Relaxed surfaces of SrBa2O3 (Immm)

Miller indices refer to the conventional cell with roughly a = 3.8 Å, b = 11.5 Å, c = 5.4 Å. A slab's termination, or an adsorbate's site, needn't be the most stable one. Unless it was free, the lattice is the bulk crystal's, which may come from another functional.

A (130) slab (10 Ba, 15 O and 5 Sr atoms), relaxed in r2SCAN:
30
Lattice="5.4175 0 0 -2.7087 8.1301 0 0 0 26.8452" pbc="T T F"
Ba 2.709 5.377 7.943
Ba 2.709 0.063 7.971
O 2.709 2.701 8.147
O 0 5.215 8.107
O 0 0.086 8.193
Sr 0 2.67 8.185
O 2.709 0.019 10.61
O 0 2.58 10.651
Ba 2.709 2.723 10.746
Ba 0 5.461 10.702
O 2.709 5.507 10.703
Sr 2.709 8.109 10.68
O 2.709 8.016 13.285
Ba 2.709 0.014 13.391
O 0 5.448 13.423
Sr 2.709 5.448 13.423
Ba 0 2.752 13.455
O 2.709 2.88 13.561
Ba 0 0.042 16.099
Ba 0 5.435 16.144
O 2.709 5.388 16.143
O 2.709 0.186 16.194
O 0 2.747 16.236
Sr 2.709 2.787 16.165
O 0 0.064 18.698
Sr 2.709 0.095 18.66
O 2.709 2.679 18.652
O 0 5.681 18.738
Ba 0 2.703 18.874
Ba 2.709 5.519 18.902

A (001) slab (10 Ba, 15 O and 5 Sr atoms), relaxed in r2SCAN:
30
Lattice="3.8129 0 0 0 11.5565 0 0 0 26.635" pbc="T T F"
Ba 0 3.836 7.886
Ba 0 7.721 7.886
Sr 0 0 8.028
O 1.906 1.808 8.033
O 1.906 9.749 8.033
O 1.906 5.778 8.064
O 0 3.981 10.528
Sr 1.906 5.778 10.545
O 0 7.575 10.528
O 0 0 10.589
Ba 1.906 1.928 10.626
Ba 1.906 9.629 10.626
Sr 0 0 13.317
O 1.906 1.794 13.317
Ba 0 3.881 13.317
O 1.906 5.778 13.317
Ba 0 7.676 13.317
O 1.906 9.763 13.317
O 0 0 16.046
Ba 1.906 1.928 16.009
Ba 1.906 9.629 16.009
O 0 3.981 16.107
Sr 1.906 5.778 16.09
O 0 7.575 16.107
Sr 0 0 18.607
O 1.906 1.808 18.602
O 1.906 5.778 18.571
O 1.906 9.749 18.602
Ba 0 3.836 18.749
Ba 0 7.721 18.749

A (150) slab (12 Ba, 18 O and 6 Sr atoms), relaxed in r2SCAN:
36
Lattice="5.4175 0 0 -2.7087 11.1468 0 0 0 26.9757" pbc="T T F"
Ba 2.709 7.466 7.891
O 0 7.53 8.19
O 2.709 9.808 8.733
Sr 0 9.824 8.813
Ba 0 1.288 9.201
O 2.709 1.166 9.365
Ba 2.709 3.858 9.828
O 0 3.864 10.078
O 2.709 6.525 10.304
Sr 0 6.455 10.376
O 0 9.111 11.195
Ba 2.709 9.132 11.275
O 0 0.734 11.862
Ba 2.709 0.651 11.926
Sr 0 3.284 12.441
O 2.709 3.336 12.36
O 0 5.817 12.998
Ba 2.709 5.914 13.078
Ba 0 8.493 13.897
O 2.709 8.591 13.977
Sr 2.709 11.123 14.534
O 0 11.071 14.616
O 0 2.527 15.114
Ba 2.709 2.61 15.05
Ba 0 5.276 15.701
O 2.709 5.296 15.781
Sr 2.709 7.953 16.6
O 0 7.882 16.671
O 2.709 10.543 16.897
Ba 0 10.549 17.147
O 2.709 2.094 17.611
Ba 0 1.973 17.775
O 0 4.6 18.242
Sr 2.709 4.584 18.162
O 2.709 6.877 18.785
Ba 0 6.941 19.085

A (110) slab (8 Ba, 12 O and 4 Sr atoms), relaxed in r2SCAN:
24
Lattice="5.4175 0 0 -2.7087 6.0846 0 0 0 29.1682" pbc="T T F"
Ba 2.709 2.186 7.891
O 0 2.102 8.185
O 2.709 0.15 9.258
Sr 0 0.051 9.352
Ba 0 3.746 10.14
O 2.709 3.666 10.094
O 0 1.004 11.598
Ba 2.709 1.276 11.606
O 0 4.874 12.771
Sr 2.709 4.895 12.822
Ba 0 2.499 13.953
O 2.709 2.642 14.064
O 2.709 5.944 15.104
Ba 2.709 0.002 15.215
Sr 2.709 3.691 16.346
O 0 3.712 16.397
Ba 0 1.224 17.562
O 2.709 1.497 17.57
Ba 0 4.839 19.028
O 2.709 4.919 19.074
Sr 2.709 2.449 19.816
O 0 2.351 19.91
O 2.709 0.398 20.983
Ba 0 0.315 21.278
